Relaxed structures: P212121 BaSiO3(001) on R-3m Sb2Te3(0001)

5 cells of BaSiO3(001) on 8 of Sb2Te3(0001), with [110] along [10-10]; the film is strained by +2.9% and −3.1% in the plane and +0.4% along its normal. The learned potential PET-MAD placed the film on the substrate, for up to three pairs of terminations. DFT then relaxed up to 6 Å on each side of the interface, with the rest of the substrate held and the rest of the film rigid, and the same atoms of each slab alone.

The interface (30 Ba, 90 O, 48 Sb, 30 Si and 72 Te atoms), relaxed in r2SCAN+rVV10:
270
Lattice="0 7.4168 0 -17.1283 0 0 0 0 61.44" pbc="T T F"
Te -17.124 0 6.915
Te -12.841 0 6.915
Te -8.559 0 6.915
Te -4.277 0 6.915
Te -14.982 3.709 6.915
Te -10.7 3.709 6.915
Te -6.418 3.709 6.915
Te -2.136 3.709 6.915
Sb -14.983 1.239 8.606
Sb -10.701 1.239 8.606
Sb -6.419 1.239 8.606
Sb -2.137 1.239 8.606
Sb -17.124 4.948 8.606
Sb -12.842 4.948 8.606
Sb -8.56 4.948 8.606
Sb -4.278 4.948 8.606
Te -17.126 2.474 10.578
Te -12.844 2.474 10.578
Te -8.562 2.474 10.578
Te -4.28 2.474 10.578
Te -14.985 6.183 10.578
Te -10.703 6.183 10.578
Te -6.421 6.183 10.578
Te -2.139 6.183 10.578
Sb -12.846 0 12.546
Sb -8.564 0 12.546
Sb -4.282 0 12.546
Sb 0 0 12.546
Sb -14.987 3.708 12.546
Sb -10.705 3.708 12.546
Sb -6.423 3.708 12.546
Sb -2.141 3.708 12.546
Te -14.987 1.236 14.247
Te -10.705 1.236 14.247
Te -6.423 1.236 14.247
Te -2.141 1.236 14.247
Te -12.846 4.944 14.247
Te -8.564 4.944 14.247
Te -4.282 4.944 14.247
Te 0 4.944 14.247
Te -12.846 2.472 17.276
Te -8.564 2.472 17.276
Te -4.282 2.472 17.276
Te 0 2.472 17.276
Te -14.987 6.181 17.276
Te -10.705 6.181 17.276
Te -6.423 6.181 17.276
Te -2.141 6.181 17.276
Sb -12.846 0 18.977
Sb -8.564 0 18.977
Sb -4.282 0 18.977
Sb 0 0 18.977
Sb -14.987 3.708 18.977
Sb -10.705 3.708 18.977
Sb -6.423 3.708 18.977
Sb -2.141 3.708 18.977
Te -14.987 1.236 20.951
Te -10.705 1.236 20.951
Te -6.423 1.236 20.951
Te -2.141 1.236 20.951
Te -12.846 4.944 20.951
Te -8.564 4.944 20.951
Te -4.282 4.944 20.951
Te 0 4.944 20.951
Sb -12.846 2.472 22.925
Sb -8.564 2.472 22.925
Sb -4.282 2.472 22.925
Sb 0 2.472 22.925
Sb -14.987 6.181 22.925
Sb -10.705 6.181 22.925
Sb -6.423 6.181 22.925
Sb -2.141 6.181 22.925
Te -12.846 0 24.626
Te -8.564 0 24.626
Te -4.282 0 24.626
Te 0 0 24.626
Te -14.987 3.708 24.626
Te -10.705 3.708 24.626
Te -6.423 3.708 24.626
Te -2.141 3.708 24.626
Te -14.987 1.236 27.655
Te -10.705 1.236 27.655
Te -6.423 1.236 27.655
Te -2.141 1.236 27.655
Te -12.846 4.944 27.655
Te -8.564 4.944 27.655
Te -4.282 4.944 27.655
Te 0 4.944 27.655
Sb -12.846 2.472 29.356
Sb -8.564 2.472 29.356
Sb -4.282 2.472 29.356
Sb 0 2.472 29.356
Sb -14.987 6.181 29.356
Sb -10.705 6.181 29.356
Sb -6.423 6.181 29.356
Sb -2.141 6.181 29.356
Te -15.008 3.704 31.341
Te -10.692 3.708 31.345
Te -6.413 3.682 31.346
Te -2.13 3.69 31.329
Te -8.556 7.386 31.321
Te -0.02 7.406 31.333
Te -12.848 0.015 31.355
Te -4.271 7.405 31.356
Sb -12.887 4.923 33.241
Sb -15.04 1.197 33.333
Sb -10.666 1.201 33.263
Sb -2.151 1.224 33.324
Sb -4.317 4.979 33.337
Sb -6.409 1.253 33.38
Sb -17.121 4.893 33.356
Sb -8.496 4.911 33.351
Te -12.834 2.441 34.888
Te -10.721 6.13 34.923
Te -4.311 2.457 35.036
Te -14.962 6.167 35.025
Te -2.162 6.154 35.033
Te -8.549 2.443 35.075
Te -0.007 2.456 35.088
Te -6.386 6.163 35.088
O -0.261 0.532 37.947
O -10.549 2.009 38.013
O -3.678 3.525 37.96
O -13.966 4.946 38.005
O -7.143 6.489 38.005
Ba -2.977 0.744 38.286
Ba -6.413 3.72 38.291
Ba -16.69 5.182 38.286
Ba -13.263 2.202 38.408
Ba -9.837 6.713 38.373
O -5.462 1.158 38.84
O -15.753 2.613 38.891
O -8.896 4.117 38.868
O -2.024 5.595 38.901
O -12.324 7.051 38.912
Si -6.667 0.131 39.093
Si -16.956 1.569 39.074
Si -10.098 3.078 39.098
Si -3.237 4.561 39.081
Si -13.528 6.006 39.103
O -1.135 2.558 39.439
O -4.537 5.561 39.442
O -7.954 1.131 39.486
O -11.401 4.062 39.487
O -14.834 7.004 39.451
O -16.787 0.803 40.561
O -9.897 2.345 40.6
O -3.072 3.79 40.566
O -13.355 5.266 40.604
O -6.459 6.8 40.581
Si -8.757 1.192 40.943
Si -1.931 2.628 40.898
Si -12.192 4.132 40.948
Si -5.339 5.617 40.899
Si -15.637 7.073 40.907
O -2.679 1.218 41.104
O -6.1 4.209 41.079
O -16.372 5.659 41.124
O -12.917 2.717 41.195
O -9.494 7.196 41.164
Ba -12.084 0.184 41.795
Ba -5.223 1.715 41.763
Ba -15.514 3.16 41.774
Ba -8.648 4.669 41.774
Ba -1.804 6.135 41.764
O -14.757 0.244 42.108
O -7.872 1.767 42.145
O -1.048 3.192 42.107
O -11.307 4.737 42.136
O -4.458 6.155 42.12
O -11.28 0.935 44.157
O -4.429 2.418 44.157
O -14.706 3.902 44.157
O -7.855 5.385 44.157
O -1.003 6.868 44.157
Ba -8.497 0.788 44.475
Ba -1.645 2.272 44.475
Ba -11.922 3.755 44.475
Ba -5.071 5.238 44.475
Ba -15.348 6.721 44.475
O -6.014 0.372 45.106
O -16.291 1.855 45.106
O -9.439 3.338 45.106
O -2.588 4.822 45.106
O -12.865 6.305 45.106
Si -4.824 1.419 45.343
Si -15.101 2.902 45.343
Si -8.25 4.385 45.343
Si -1.399 5.869 45.343
Si -11.676 7.352 45.343
O -3.515 0.463 45.713
O -13.792 1.946 45.713
O -6.941 3.43 45.713
O -0.089 4.913 45.713
O -10.366 6.396 45.713
O -11.847 0.738 46.794
O -4.995 2.221 46.794
O -15.272 3.705 46.794
O -8.421 5.188 46.794
O -1.569 6.671 46.794
Si -2.727 0.387 47.177
Si -13.004 1.871 47.177
Si -6.153 3.354 47.177
Si -16.43 4.837 47.177
Si -9.578 6.321 47.177
O -8.864 0.313 47.457
O -2.013 1.796 47.457
O -12.29 3.28 47.457
O -5.439 4.763 47.457
O -15.716 6.247 47.457
Ba -16.558 1.33 48.018
Ba -9.706 2.814 48.018
Ba -2.855 4.297 48.018
Ba -13.132 5.78 48.018
Ba -6.28 7.264 48.018
O -13.872 1.234 48.361
O -7.021 2.717 48.361
O -0.17 4.2 48.361
O -10.447 5.684 48.361
O -3.595 7.167 48.361
O -0.179 0.6 50.391
O -10.456 2.084 50.391
O -3.604 3.567 50.391
O -13.881 5.051 50.391
O -7.03 6.534 50.391
Ba -2.986 0.718 50.735
Ba -13.263 2.201 50.735
Ba -6.412 3.685 50.735
Ba -16.689 5.168 50.735
Ba -9.838 6.651 50.735
O -5.461 1.135 51.45
O -15.738 2.619 51.45
O -8.887 4.102 51.45
O -2.035 5.585 51.45
O -12.312 7.069 51.45
Si -6.677 0.092 51.608
Si -16.954 1.575 51.608
Si -10.103 3.059 51.608
Si -3.251 4.542 51.608
Si -13.528 6.025 51.608
O -8.01 1.029 51.919
O -1.159 2.513 51.919
O -11.436 3.996 51.919
O -4.585 5.479 51.919
O -14.862 6.963 51.919
O -16.804 0.757 53.045
O -9.953 2.241 53.045
O -3.101 3.724 53.045
O -13.378 5.207 53.045
O -6.527 6.691 53.045
Si -8.734 1.156 53.436
Si -1.883 2.639 53.436
Si -12.16 4.122 53.436
Si -5.309 5.606 53.436
Si -15.586 7.089 53.436
O -2.606 1.237 53.724
O -12.883 2.72 53.724
O -6.032 4.204 53.724
O -16.309 5.687 53.724
O -9.457 7.17 53.724
Ba -12.052 0.181 54.205
Ba -5.201 1.665 54.205
Ba -15.478 3.148 54.205
Ba -8.626 4.631 54.205
Ba -1.775 6.115 54.205
O -14.64 0.386 54.491
O -7.789 1.869 54.491
O -0.938 3.353 54.491
O -11.214 4.836 54.491
O -4.363 6.319 54.491

The strained slab of P212121 BaSiO3(001) alone (30 Ba, 90 O and 30 Si atoms), relaxed in r2SCAN+rVV10:
150
Lattice="0 7.4168 0 -17.1283 0 0 0 0 30.24" pbc="T T F"
O -0.279 0.496 6.862
O -10.556 1.979 6.862
O -3.705 3.463 6.862
O -13.982 4.946 6.862
O -7.131 6.429 6.863
Ba -2.977 0.749 7.18
Ba -13.254 2.232 7.18
Ba -6.402 3.716 7.18
Ba -16.679 5.199 7.18
Ba -9.828 6.682 7.181
O -5.466 1.113 7.707
O -15.743 2.595 7.708
O -8.892 4.079 7.709
O -2.04 5.562 7.708
O -12.317 7.045 7.709
Si -6.667 0.077 7.945
Si -16.944 1.56 7.945
Si -10.093 3.043 7.945
Si -3.242 4.527 7.945
Si -13.519 6.01 7.946
O -7.961 1.081 8.321
O -1.11 2.564 8.321
O -11.387 4.047 8.322
O -4.535 5.532 8.322
O -14.812 7.014 8.321
O -16.746 0.829 9.447
O -9.896 2.312 9.448
O -3.044 3.796 9.447
O -13.321 5.278 9.448
O -6.468 6.764 9.448
Si -8.767 1.141 9.776
Si -1.916 2.624 9.775
Si -12.193 4.107 9.776
Si -5.341 5.591 9.776
Si -15.618 7.074 9.775
O -2.671 1.212 9.961
O -12.948 2.695 9.961
O -6.097 4.18 9.96
O -16.373 5.662 9.96
O -9.521 7.146 9.962
Ba -12.085 0.19 10.635
Ba -5.234 1.675 10.634
Ba -15.511 3.157 10.635
Ba -8.66 4.64 10.635
Ba -1.808 6.123 10.635
O -14.738 0.208 10.992
O -7.887 1.693 10.992
O -1.036 3.176 10.991
O -11.312 4.659 10.991
O -4.461 6.142 10.992
O -11.299 0.912 13.029
O -4.447 2.395 13.029
O -14.724 3.879 13.029
O -7.873 5.362 13.029
O -1.022 6.845 13.029
Ba -8.515 0.765 13.347
Ba -1.664 2.248 13.347
Ba -11.941 3.732 13.347
Ba -5.09 5.215 13.347
Ba -15.367 6.699 13.347
O -6.032 0.349 13.977
O -16.309 1.832 13.977
O -9.458 3.315 13.977
O -2.606 4.799 13.977
O -12.883 6.282 13.977
Si -4.843 1.395 14.214
Si -15.12 2.879 14.214
Si -8.268 4.362 14.214
Si -1.417 5.846 14.214
Si -11.694 7.329 14.214
O -3.533 0.44 14.584
O -13.81 1.923 14.584
O -6.959 3.407 14.584
O -0.108 4.89 14.584
O -10.385 6.373 14.584
O -11.865 0.715 15.665
O -5.014 2.198 15.665
O -15.29 3.682 15.665
O -8.439 5.165 15.665
O -1.588 6.648 15.665
Si -2.745 0.364 16.048
Si -13.023 1.848 16.048
Si -6.171 3.331 16.048
Si -16.448 4.814 16.048
Si -9.597 6.298 16.048
O -8.883 0.29 16.328
O -2.031 1.773 16.328
O -12.308 3.257 16.328
O -5.457 4.74 16.328
O -15.734 6.223 16.328
Ba -16.576 1.307 16.889
Ba -9.725 2.791 16.889
Ba -2.873 4.274 16.889
Ba -13.15 5.758 16.889
Ba -6.299 7.241 16.889
O -13.891 1.211 17.232
O -7.04 2.694 17.232
O -0.188 4.177 17.232
O -10.465 5.661 17.232
O -3.614 7.144 17.232
O -0.197 0.577 19.262
O -10.474 2.061 19.262
O -3.623 3.544 19.262
O -13.9 5.027 19.262
O -7.048 6.511 19.262
Ba -3.005 0.695 19.606
Ba -13.282 2.178 19.606
Ba -6.43 3.662 19.606
Ba -16.707 5.145 19.606
Ba -9.856 6.628 19.606
O -5.479 1.112 20.322
O -15.756 2.596 20.322
O -8.905 4.079 20.322
O -2.054 5.562 20.322
O -12.331 7.046 20.322
Si -6.696 0.069 20.48
Si -16.972 1.552 20.48
Si -10.121 3.036 20.48
Si -3.27 4.519 20.48
Si -13.547 6.002 20.48
O -8.029 1.006 20.79
O -1.177 2.49 20.79
O -11.454 3.973 20.79
O -4.603 5.456 20.79
O -14.88 6.94 20.79
O -16.823 0.734 21.917
O -9.971 2.218 21.917
O -3.12 3.701 21.917
O -13.397 5.184 21.917
O -6.545 6.668 21.917
Si -8.753 1.133 22.308
Si -1.901 2.616 22.308
Si -12.178 4.099 22.308
Si -5.327 5.583 22.308
Si -15.604 7.066 22.308
O -2.624 1.214 22.595
O -12.901 2.697 22.595
O -6.05 4.181 22.595
O -16.327 5.664 22.595
O -9.476 7.147 22.595
Ba -12.07 0.159 23.076
Ba -5.219 1.642 23.076
Ba -15.496 3.125 23.076
Ba -8.645 4.609 23.076
Ba -1.794 6.092 23.076
O -14.658 0.363 23.362
O -7.807 1.846 23.362
O -0.956 3.33 23.362
O -11.233 4.813 23.362
O -4.382 6.296 23.362
